Relaxed point defects in Ge11As9 (Pnnm)

Each is one defect in a periodic cell, named by the atoms that it adds and removes. Nearby atoms may have rearranged, and its site needn't be the most stable one. Unless it was free, the lattice is the bulk crystal's, which may come from another functional.

In in place of one Ge atom (As108Ge131In, charge +1), relaxed in r2SCAN:
240
Lattice="0 0 11.3922 24.7861 0 0 0 32.2923 0" pbc="T T T"
As 21.778 0.109 0
Ge 24.103 0.987 0
In 18.302 3.181 0.001
As 15.782 3.754 0
Ge 22.102 4.883 0
Ge 19.726 5.471 0
As 1.064 5.873 0
Ge 12.847 6.866 -0.001
Ge 23.574 6.866 0
As 10.596 7.813 -0.001
As 16.627 8.796 -0.001
Ge 4.509 8.898 0
Ge 14.185 8.907 -0.001
As 6.943 9.193 0
As 0.71 10.813 0
Ge 3.172 10.962 0
Ge 10.093 12.655 0
As 12.274 13.735 0
As 6.179 14.324 -0.001
Ge 8.613 14.595 0
Ge 16.132 17.722 0
As 18.565 17.977 0
As 12.47 18.598 0
Ge 14.658 19.663 0
Ge 21.588 21.324 0
As 24.044 21.467 0
As 17.821 23.105 0
Ge 10.561 23.393 0
Ge 20.256 23.39 0
As 8.123 23.488 0
As 14.161 24.498 0
Ge 1.229 25.417 0
Ge 11.903 25.432 0
As 23.729 26.4 -0.001
Ge 5.103 26.838 -0.001
As 8.881 28.611 0
Ge 6.449 28.892 -0.001
Ge 0.784 31.32 -0.001
Ge 21.1 1.497 1.931
As 24.733 2.458 1.892
Ge 22.529 3.485 1.906
Ge 15.518 5.19 1.916
As 13.071 5.365 1.932
As 19.298 6.89 1.921
Ge 1.836 7.241 1.901
As 4.274 7.344 1.898
Ge 16.878 7.262 1.905
As 23.007 8.332 1.899
Ge 0.488 9.276 1.898
Ge 11.134 9.3 1.899
As 13.427 10.279 1.896
Ge 7.27 10.718 1.899
Ge 9.663 11.25 1.898
As 3.492 12.486 1.899
Ge 5.931 12.777 1.898
Ge 11.628 15.188 1.898
As 9.287 16.023 1.897
As 15.445 16.305 1.899
Ge 13.106 17.143 1.899
Ge 18.813 19.521 1.899
As 21.248 19.806 1.899
Ge 15.092 21.064 1.899
Ge 17.485 21.587 1.898
As 11.339 22.033 1.899
Ge 13.623 23.016 1.899
Ge 24.291 22.999 1.899
As 1.765 23.932 1.899
As 20.511 24.937 1.899
Ge 7.871 25.036 1.898
Ge 22.95 25.039 1.898
As 5.436 25.317 1.898
As 11.667 26.963 1.898
Ge 9.213 27.094 1.898
Ge 2.295 28.774 1.898
As 0.127 29.882 1.904
As 6.223 30.44 1.896
Ge 3.797 30.698 1.896
As 18.692 1.669 2.055
As 21.834 0.109 3.82
Ge 24.142 1.002 3.808
Ge 18.368 3.312 3.8
As 15.93 3.661 3.793
Ge 22.099 4.897 3.799
Ge 19.699 5.392 3.812
As 1.059 5.879 3.799
Ge 12.847 6.896 3.819
Ge 23.56 6.863 3.803
As 10.594 7.831 3.811
As 16.637 8.805 3.808
Ge 4.509 8.899 3.797
Ge 14.194 8.927 3.807
As 6.943 9.195 3.798
As 0.709 10.817 3.795
Ge 3.17 10.962 3.797
Ge 10.09 12.661 3.794
As 12.272 13.736 3.796
As 6.175 14.325 3.796
Ge 8.61 14.599 3.795
Ge 16.132 17.722 3.798
As 18.565 17.976 3.798
As 12.471 18.596 3.798
Ge 14.657 19.663 3.798
Ge 21.588 21.324 3.797
As 24.044 21.466 3.797
As 17.821 23.106 3.797
Ge 10.561 23.394 3.797
Ge 20.256 23.39 3.797
As 8.123 23.489 3.797
As 14.161 24.498 3.797
Ge 1.229 25.417 3.797
Ge 11.904 25.432 3.797
As 23.728 26.4 3.797
Ge 5.105 26.838 3.795
Ge 2.711 27.363 3.796
As 8.88 28.611 3.796
Ge 6.449 28.895 3.796
Ge 0.806 31.326 3.799
As 3.147 32.127 3.796
Ge 21.097 1.535 5.696
As 18.654 1.817 5.697
As 24.763 2.477 5.696
Ge 22.551 3.496 5.696
Ge 15.571 5.174 5.696
As 13.11 5.336 5.696
As 19.338 6.924 5.695
Ge 1.835 7.247 5.697
Ge 16.902 7.242 5.696
As 4.273 7.347 5.696
As 23.012 8.346 5.696
Ge 0.489 9.283 5.696
Ge 11.131 9.33 5.696
As 13.425 10.307 5.695
Ge 7.265 10.721 5.696
Ge 9.653 11.268 5.696
As 3.489 12.488 5.696
Ge 5.929 12.78 5.696
Ge 11.627 15.186 5.696
As 9.286 16.021 5.696
As 15.445 16.303 5.696
Ge 13.107 17.141 5.696
Ge 18.813 19.521 5.696
As 21.248 19.805 5.696
Ge 15.092 21.064 5.696
Ge 17.485 21.587 5.695
As 11.339 22.033 5.696
Ge 13.623 23.016 5.696
Ge 24.291 22.999 5.696
As 1.765 23.931 5.696
As 20.511 24.936 5.696
Ge 7.871 25.037 5.696
Ge 22.95 25.038 5.696
As 5.436 25.319 5.695
As 11.666 26.963 5.696
Ge 9.212 27.095 5.696
Ge 2.303 28.773 5.695
As 0.137 29.883 5.696
As 6.227 30.439 5.696
Ge 3.803 30.698 5.696
As 21.834 0.109 7.572
Ge 24.142 1.001 7.584
Ge 18.369 3.312 7.593
As 15.931 3.662 7.6
Ge 22.1 4.897 7.593
Ge 19.7 5.393 7.578
As 1.058 5.878 7.593
Ge 12.846 6.896 7.572
Ge 23.561 6.863 7.589
As 10.594 7.831 7.58
As 16.637 8.805 7.583
Ge 4.509 8.899 7.596
Ge 14.194 8.927 7.583
As 6.942 9.196 7.595
As 0.71 10.816 7.597
Ge 3.171 10.962 7.595
Ge 10.09 12.661 7.598
As 12.272 13.736 7.595
As 6.175 14.326 7.597
Ge 8.609 14.599 7.597
Ge 16.132 17.722 7.595
As 18.565 17.977 7.595
As 12.471 18.596 7.595
Ge 14.657 19.663 7.595
Ge 21.588 21.324 7.595
As 24.044 21.466 7.595
As 17.821 23.106 7.594
Ge 10.561 23.394 7.595
Ge 20.256 23.39 7.595
As 8.123 23.489 7.594
As 14.161 24.498 7.595
Ge 1.229 25.417 7.594
Ge 11.904 25.432 7.595
As 23.729 26.4 7.595
Ge 5.105 26.838 7.595
Ge 2.711 27.363 7.595
As 8.881 28.611 7.596
Ge 6.449 28.895 7.596
Ge 0.807 31.326 7.592
As 3.147 32.128 7.595
As 18.693 1.67 9.338
Ge 21.101 1.496 9.461
As 24.734 2.457 9.499
Ge 22.53 3.485 9.486
Ge 15.518 5.19 9.476
As 13.071 5.365 9.459
As 19.298 6.889 9.47
Ge 1.835 7.241 9.491
As 4.274 7.343 9.494
Ge 16.878 7.262 9.486
As 23.007 8.332 9.493
Ge 0.488 9.276 9.495
Ge 11.134 9.301 9.492
As 13.427 10.279 9.494
Ge 7.271 10.718 9.495
Ge 9.663 11.25 9.494
As 3.492 12.485 9.494
Ge 5.931 12.776 9.494
Ge 11.627 15.187 9.495
As 9.286 16.023 9.495
As 15.445 16.304 9.494
Ge 13.106 17.142 9.495
Ge 18.813 19.521 9.494
As 21.248 19.806 9.493
Ge 15.092 21.065 9.493
Ge 17.485 21.587 9.492
As 11.339 22.033 9.493
Ge 13.623 23.016 9.494
Ge 24.291 22.999 9.493
As 1.765 23.932 9.494
As 20.511 24.937 9.494
Ge 7.871 25.035 9.493
Ge 22.95 25.038 9.493
As 5.436 25.317 9.493
As 11.666 26.963 9.494
Ge 9.212 27.094 9.494
Ge 2.295 28.774 9.492
As 0.127 29.882 9.488
As 6.223 30.441 9.496
Ge 3.797 30.698 9.494
Ge 2.708 27.365 11.391
As 3.127 32.128 11.391

In in place of one Ge atom (As108Ge131In, atomic moments summing to 0.6 μB), relaxed in r2SCAN:
240
Lattice="0 0 11.3922 24.7861 0 0 0 32.2923 0" pbc="T T T"
As 21.668 0.141 0
Ge 24.014 0.961 0
Ge 18.335 3.395 0
As 15.901 3.697 0
Ge 22.068 4.917 0
Ge 19.676 5.451 0
As 1.05 5.874 0
Ge 12.905 6.912 0
Ge 23.552 6.861 0
As 10.639 7.836 0
As 16.684 8.834 0
Ge 4.512 8.897 0
Ge 14.244 8.95 0
As 6.948 9.179 0.001
As 0.723 10.814 0.001
Ge 3.178 10.961 0.001
Ge 10.166 12.634 0
As 12.358 13.677 0
As 6.01 14.283 0
In 8.542 14.812 0
Ge 16.199 17.719 0
As 18.623 17.991 0
As 12.537 18.501 0
Ge 14.688 19.639 0
Ge 21.602 21.339 0
As 24.055 21.472 0
As 17.825 23.102 0
Ge 10.55 23.394 0.001
Ge 20.259 23.396 0
As 8.11 23.504 0
As 14.144 24.495 0.001
Ge 1.224 25.423 0
Ge 11.886 25.434 0
As 23.722 26.403 0.001
Ge 5.088 26.857 0
Ge 2.693 27.376 0
As 8.855 28.633 0
Ge 6.418 28.92 0
Ge 0.71 31.3 0
As 3.047 32.143 0
Ge 20.999 1.57 1.898
As 18.566 1.845 1.898
As 24.657 2.413 1.898
Ge 22.483 3.504 1.896
Ge 15.576 5.221 1.896
As 13.122 5.372 1.896
As 19.348 6.976 1.898
Ge 1.827 7.241 1.896
As 4.267 7.34 1.895
Ge 16.915 7.28 1.898
As 23.02 8.345 1.9
Ge 0.492 9.281 1.902
Ge 11.179 9.323 1.89
As 13.465 10.309 1.902
Ge 7.27 10.717 1.887
Ge 9.662 11.261 1.896
As 3.488 12.454 1.929
Ge 5.913 12.77 1.906
Ge 11.739 15.12 1.925
As 15.558 16.283 1.9
Ge 13.212 17.068 1.905
Ge 18.845 19.535 1.901
As 21.277 19.822 1.901
Ge 15.091 21.054 1.899
Ge 17.488 21.582 1.9
As 11.322 22.027 1.899
Ge 13.611 23.006 1.899
Ge 24.289 23.005 1.9
As 1.759 23.94 1.899
As 20.505 24.945 1.899
Ge 22.945 25.04 1.898
Ge 7.859 25.052 1.899
As 5.423 25.335 1.899
As 11.653 26.971 1.899
Ge 9.196 27.112 1.898
Ge 2.261 28.779 1.899
As 0.074 29.847 1.899
As 6.167 30.466 1.899
Ge 3.731 30.723 1.898
As 9.481 16.088 2.071
As 21.669 0.143 3.797
Ge 24.014 0.962 3.797
Ge 18.333 3.394 3.797
As 15.898 3.7 3.796
Ge 22.065 4.912 3.796
Ge 19.674 5.451 3.797
As 1.05 5.874 3.793
Ge 12.901 6.912 3.791
Ge 23.549 6.853 3.795
As 10.639 7.84 3.793
As 16.685 8.832 3.796
Ge 4.515 8.881 3.801
Ge 14.247 8.945 3.798
As 6.95 9.193 3.791
As 0.717 10.808 3.81
Ge 3.171 10.934 3.815
Ge 10.139 12.632 3.801
As 12.353 13.649 3.813
As 6.243 14.319 3.792
Ge 8.686 14.588 3.811
Ge 16.19 17.715 3.805
As 18.616 17.99 3.801
As 12.526 18.521 3.791
Ge 14.687 19.64 3.798
Ge 21.604 21.342 3.798
As 24.057 21.472 3.798
As 17.824 23.105 3.797
Ge 10.55 23.393 3.798
Ge 20.258 23.396 3.798
As 8.11 23.503 3.797
As 14.144 24.493 3.798
Ge 1.224 25.423 3.798
Ge 11.886 25.433 3.798
As 23.722 26.402 3.797
Ge 5.088 26.857 3.797
Ge 2.693 27.376 3.797
As 8.855 28.632 3.797
Ge 6.418 28.92 3.798
Ge 0.71 31.3 3.798
As 3.047 32.143 3.797
Ge 20.999 1.57 5.696
As 18.565 1.846 5.696
As 24.656 2.413 5.696
Ge 22.482 3.505 5.696
Ge 15.574 5.222 5.696
As 13.119 5.381 5.696
As 19.346 6.975 5.696
Ge 1.827 7.231 5.697
As 4.271 7.325 5.697
Ge 16.913 7.28 5.696
As 23.015 8.332 5.696
Ge 0.483 9.266 5.696
Ge 11.174 9.315 5.696
As 13.461 10.301 5.696
Ge 7.285 10.707 5.696
Ge 9.674 11.24 5.696
As 3.53 12.473 5.696
Ge 5.971 12.78 5.697
Ge 11.709 15.124 5.696
As 9.366 15.971 5.697
As 15.53 16.274 5.696
Ge 13.183 17.083 5.696
Ge 18.845 19.538 5.697
As 21.277 19.823 5.697
Ge 15.091 21.055 5.696
Ge 17.488 21.585 5.696
As 11.322 22.027 5.697
Ge 13.611 23.007 5.697
Ge 24.289 23.005 5.696
As 1.76 23.94 5.696
As 20.506 24.946 5.696
Ge 22.945 25.041 5.697
Ge 7.859 25.052 5.696
As 5.423 25.335 5.696
As 11.653 26.97 5.696
Ge 9.196 27.112 5.696
Ge 2.261 28.779 5.696
As 0.074 29.847 5.696
As 6.167 30.467 5.696
Ge 3.731 30.722 5.696
As 21.669 0.143 7.595
Ge 24.015 0.962 7.596
Ge 18.333 3.394 7.596
As 15.898 3.7 7.596
Ge 22.065 4.911 7.597
Ge 19.674 5.451 7.595
As 1.05 5.873 7.6
Ge 12.9 6.912 7.602
Ge 23.549 6.853 7.598
As 10.638 7.84 7.6
As 16.685 8.832 7.595
Ge 4.515 8.881 7.592
Ge 14.247 8.944 7.594
As 6.95 9.194 7.602
As 0.717 10.808 7.583
Ge 3.171 10.934 7.578
Ge 10.139 12.633 7.591
As 12.353 13.649 7.579
As 6.243 14.32 7.602
Ge 8.685 14.588 7.583
Ge 16.19 17.715 7.588
As 18.616 17.99 7.592
As 12.526 18.521 7.602
Ge 14.687 19.64 7.595
Ge 21.603 21.342 7.595
As 24.056 21.471 7.594
As 17.824 23.105 7.595
Ge 10.55 23.393 7.595
Ge 20.259 23.396 7.595
As 8.11 23.504 7.595
As 14.144 24.494 7.596
Ge 1.224 25.423 7.595
Ge 11.886 25.433 7.595
As 23.722 26.402 7.597
Ge 5.088 26.857 7.595
Ge 2.693 27.376 7.595
As 8.855 28.632 7.595
Ge 6.418 28.92 7.595
Ge 0.71 31.3 7.595
As 3.047 32.143 7.595
As 9.481 16.087 9.322
Ge 20.999 1.57 9.494
As 18.565 1.845 9.494
As 24.658 2.414 9.495
Ge 22.483 3.504 9.496
Ge 15.576 5.222 9.495
As 13.122 5.372 9.496
As 19.348 6.976 9.494
Ge 1.826 7.241 9.497
As 4.266 7.34 9.498
Ge 16.915 7.28 9.495
As 23.02 8.345 9.493
Ge 0.491 9.282 9.491
Ge 11.179 9.323 9.502
As 13.465 10.308 9.491
Ge 7.27 10.717 9.507
Ge 9.661 11.262 9.497
As 3.488 12.453 9.463
Ge 5.913 12.77 9.487
Ge 11.739 15.12 9.468
As 15.558 16.284 9.493
Ge 13.212 17.068 9.488
Ge 18.845 19.536 9.492
As 21.277 19.822 9.492
Ge 15.091 21.055 9.494
Ge 17.488 21.582 9.493
As 11.322 22.027 9.495
Ge 13.611 23.006 9.495
Ge 24.289 23.005 9.493
As 1.76 23.94 9.494
As 20.505 24.945 9.494
Ge 22.945 25.04 9.495
Ge 7.859 25.052 9.493
As 5.423 25.335 9.494
As 11.653 26.971 9.494
Ge 9.197 27.112 9.494
Ge 2.261 28.779 9.494
As 0.074 29.847 9.493
As 6.167 30.467 9.493
Ge 3.731 30.722 9.494

In in place of one Ge atom (As108Ge131In, charge -1), relaxed in r2SCAN:
240
Lattice="0 0 11.3922 24.7861 0 0 0 32.2923 0" pbc="T T T"
As 21.731 0.15 -0.001
Ge 24.062 0.991 0
Ge 18.364 3.363 -0.001
As 15.929 3.621 0
Ge 22.091 4.93 0
Ge 19.69 5.429 0
As 1.051 5.896 0
Ge 12.857 6.777 0
Ge 23.559 6.885 0
As 10.59 7.681 0
Ge 14.172 8.826 -0.001
As 16.619 8.763 0
Ge 4.533 8.907 0
As 6.963 9.191 0
As 0.737 10.836 0
Ge 3.196 10.966 0
In 10.417 12.575 0.001
As 12.562 14.002 0
As 6.22 14.34 0
Ge 8.68 14.535 0
Ge 16.1 17.747 0
As 18.541 17.993 0
As 12.46 18.653 0
Ge 14.648 19.702 0
Ge 21.594 21.327 0
As 24.052 21.457 0
As 17.832 23.13 0
Ge 10.563 23.412 0.001
Ge 20.265 23.393 0.001
As 8.122 23.506 0
As 14.15 24.534 0
Ge 1.236 25.413 0
Ge 11.891 25.457 0
As 23.74 26.399 0
Ge 5.098 26.855 0
Ge 2.702 27.369 0
As 8.861 28.638 0
Ge 6.427 28.918 0
Ge 0.734 31.317 0
As 3.076 32.137 0
Ge 21.056 1.576 1.897
As 18.626 1.818 1.897
As 24.706 2.441 1.899
Ge 22.523 3.523 1.898
Ge 15.583 5.141 1.897
As 13.13 5.246 1.903
As 19.336 6.949 1.895
Ge 16.896 7.218 1.896
Ge 1.831 7.263 1.896
As 4.266 7.36 1.901
As 23.023 8.369 1.899
Ge 11.097 9.141 1.942
Ge 0.497 9.306 1.901
As 13.379 10.158 1.91
Ge 7.315 10.701 1.911
Ge 9.71 11.124 1.943
As 3.545 12.481 1.896
Ge 5.987 12.771 1.879
Ge 11.628 15.253 1.904
As 9.274 16.032 1.904
As 15.405 16.353 1.912
Ge 13.068 17.219 1.935
Ge 18.806 19.535 1.899
As 21.246 19.811 1.898
Ge 15.1 21.097 1.9
Ge 17.492 21.61 1.898
As 11.344 22.055 1.901
Ge 13.63 23.045 1.9
Ge 24.291 22.993 1.898
As 1.765 23.925 1.899
As 20.526 24.944 1.896
Ge 22.963 25.038 1.899
Ge 7.869 25.054 1.898
As 5.433 25.333 1.898
As 11.652 26.995 1.896
Ge 9.199 27.119 1.898
Ge 2.268 28.774 1.899
As 0.093 29.863 1.899
As 6.179 30.462 1.899
Ge 3.747 30.713 1.898
As 21.727 0.153 3.798
Ge 24.059 0.991 3.797
Ge 18.372 3.362 3.794
As 15.941 3.62 3.793
Ge 22.09 4.929 3.796
Ge 19.691 5.431 3.794
As 1.049 5.899 3.793
Ge 12.882 6.766 3.817
Ge 23.557 6.884 3.797
As 10.615 7.652 3.836
Ge 14.197 8.821 3.803
As 16.641 8.761 3.797
Ge 4.524 8.902 3.806
As 6.951 9.178 3.802
As 0.732 10.841 3.799
Ge 3.193 10.965 3.794
Ge 10.128 12.597 3.786
As 12.287 13.756 3.777
As 6.214 14.303 3.791
Ge 8.65 14.551 3.775
Ge 16.117 17.755 3.806
As 18.555 17.995 3.8
As 12.477 18.681 3.827
Ge 14.67 19.714 3.814
Ge 21.594 21.327 3.797
As 24.051 21.458 3.796
As 17.84 23.133 3.793
Ge 10.567 23.418 3.797
Ge 20.271 23.396 3.793
As 8.125 23.508 3.798
As 14.152 24.543 3.793
Ge 1.234 25.413 3.798
Ge 11.893 25.463 3.796
As 23.738 26.399 3.799
Ge 5.097 26.854 3.797
Ge 2.701 27.368 3.797
As 8.861 28.638 3.797
Ge 6.428 28.917 3.797
Ge 0.733 31.317 3.798
As 3.076 32.136 3.797
Ge 21.053 1.579 5.696
As 18.623 1.819 5.696
As 24.705 2.44 5.696
Ge 22.523 3.524 5.696
Ge 15.604 5.131 5.696
As 13.16 5.217 5.696
As 19.343 6.945 5.696
Ge 16.905 7.216 5.695
Ge 1.822 7.259 5.696
As 4.255 7.347 5.696
As 23.02 8.368 5.696
Ge 11.119 9.208 5.696
Ge 0.494 9.306 5.696
As 13.415 10.18 5.696
Ge 7.301 10.702 5.696
Ge 9.702 11.224 5.697
As 3.533 12.478 5.696
Ge 5.973 12.767 5.696
Ge 11.627 15.176 5.696
As 9.283 15.967 5.696
As 15.428 16.333 5.696
Ge 13.08 17.168 5.697
Ge 18.813 19.54 5.696
As 21.252 19.811 5.696
Ge 15.122 21.125 5.696
Ge 17.509 21.621 5.696
As 11.351 22.062 5.696
Ge 24.29 22.992 5.696
Ge 13.635 23.058 5.696
As 1.763 23.925 5.696
As 20.525 24.94 5.696
Ge 22.961 25.037 5.696
Ge 7.868 25.055 5.696
As 5.433 25.334 5.696
As 11.652 26.996 5.696
Ge 9.199 27.119 5.696
Ge 2.268 28.774 5.696
As 0.092 29.862 5.696
As 6.18 30.462 5.696
Ge 3.747 30.712 5.696
As 21.727 0.153 7.594
Ge 24.059 0.991 7.595
Ge 18.373 3.362 7.598
As 15.941 3.619 7.598
Ge 22.09 4.929 7.596
Ge 19.691 5.431 7.598
As 1.05 5.9 7.599
Ge 12.882 6.765 7.575
Ge 23.557 6.884 7.595
As 10.615 7.652 7.555
Ge 14.197 8.821 7.589
As 16.641 8.76 7.595
Ge 4.524 8.902 7.587
As 6.951 9.178 7.59
As 0.732 10.841 7.594
Ge 3.193 10.965 7.598
Ge 10.128 12.597 7.607
As 12.287 13.756 7.615
As 6.214 14.303 7.602
Ge 8.65 14.551 7.618
Ge 16.117 17.755 7.586
As 18.555 17.995 7.592
As 12.476 18.681 7.566
Ge 14.67 19.713 7.579
Ge 21.593 21.327 7.596
As 24.051 21.458 7.596
As 17.84 23.133 7.599
Ge 10.567 23.418 7.595
Ge 20.271 23.396 7.599
As 8.125 23.508 7.594
As 14.152 24.543 7.599
Ge 1.234 25.413 7.595
Ge 11.893 25.463 7.596
As 23.738 26.4 7.594
Ge 5.097 26.855 7.595
Ge 2.701 27.368 7.595
As 8.862 28.637 7.595
Ge 6.428 28.917 7.595
Ge 0.733 31.317 7.594
As 3.076 32.137 7.595
Ge 21.056 1.576 9.495
As 18.626 1.817 9.495
As 24.706 2.441 9.493
Ge 22.523 3.523 9.495
Ge 15.583 5.14 9.494
As 13.131 5.246 9.49
As 19.335 6.948 9.497
Ge 16.895 7.218 9.495
Ge 1.83 7.263 9.497
As 4.266 7.359 9.491
As 23.023 8.369 9.493
Ge 11.097 9.141 9.45
Ge 0.497 9.306 9.491
As 13.378 10.158 9.481
Ge 7.315 10.7 9.481
Ge 9.71 11.123 9.45
As 3.545 12.481 9.497
Ge 5.987 12.771 9.513
Ge 11.628 15.253 9.489
As 9.274 16.033 9.489
As 15.405 16.354 9.481
Ge 13.067 17.218 9.458
Ge 18.806 19.535 9.493
As 21.246 19.81 9.495
Ge 15.099 21.097 9.492
Ge 17.492 21.61 9.494
As 11.343 22.055 9.492
Ge 13.629 23.045 9.493
Ge 24.291 22.993 9.495
As 1.764 23.926 9.494
As 20.527 24.943 9.496
Ge 22.963 25.038 9.493
Ge 7.869 25.054 9.494
As 5.433 25.334 9.494
As 11.651 26.995 9.496
Ge 9.199 27.119 9.494
Ge 2.269 28.774 9.493
As 0.093 29.863 9.493
As 6.179 30.462 9.493
Ge 3.747 30.713 9.493
